Relaxed structures from a DFT study of gaseous SiF(NMe2)3; name: tris(dimethylamino)fluorosilane

They can include metastable forms and fragments. An ion may have rearranged or come apart. Learned potentials proposed many of the starting structures.

The neutral form of SiF(NMe2)3 (6 C, 1 F, 18 H, 3 N and 1 Si atoms, singlet), relaxed in ωB97X-D3(BJ):
29
pbc="F F F"
Si 0.46 0.494 0.115
F 1.547 1.655 0.387
C 1.693 -1.022 2.047
N 1.127 -0.953 0.715
C 1.003 -2.232 0.052
H 1.77 -0.014 2.483
H 2.709 -1.458 2.028
H 1.075 -1.641 2.727
H 0.347 -2.927 0.613
H 0.576 -2.099 -0.953
H 1.988 -2.724 -0.058
C 1.33 0.363 -2.488
N 0.212 0.431 -1.567
C -1.081 0.231 -2.183
H 1.242 1.13 -3.279
H 2.276 0.537 -1.955
H 1.395 -0.625 -2.985
H -1.278 0.994 -2.96
H -1.877 0.302 -1.427
H -1.159 -0.763 -2.668
C -1.527 2.261 0.803
N -0.955 0.937 0.95
C -1.788 0.004 1.677
H -0.836 2.918 0.254
H -1.719 2.724 1.789
H -2.487 2.237 0.251
H -1.287 -0.972 1.753
H -2.766 -0.151 1.179
H -1.992 0.365 2.702

The cation of SiF(NMe2)3 (6 C, 1 F, 18 H, 3 N and 1 Si atoms, charge +1, doublet), relaxed in ωB97X-D3(BJ):
29
pbc="F F F"
Si 0.071 0.555 0.578
F 0.832 1.519 1.58
C 0.162 -2.198 0.201
N 0.742 -1.024 0.833
C 2.083 -1.211 1.368
H -0.849 -1.98 -0.164
H 0.11 -3.02 0.934
H 0.792 -2.538 -0.64
H 2.781 -1.513 0.567
H 2.443 -0.292 1.844
H 2.064 -2.017 2.119
C 2.106 1.391 -1.143
N 0.759 0.862 -0.988
C 0.184 0.276 -2.188
H 2.101 2.169 -1.924
H 2.46 1.834 -0.205
H 2.8 0.594 -1.465
H 0.145 1.038 -2.984
H -0.831 -0.088 -1.991
H 0.811 -0.558 -2.551
C -2.359 1.565 -0.169
N -1.591 0.559 0.563
C -2.375 -0.202 1.536
H -1.708 2.134 -0.85
H -2.833 2.281 0.522
H -3.149 1.083 -0.768
H -1.735 -0.909 2.086
H -3.166 -0.777 1.026
H -2.85 0.467 2.272
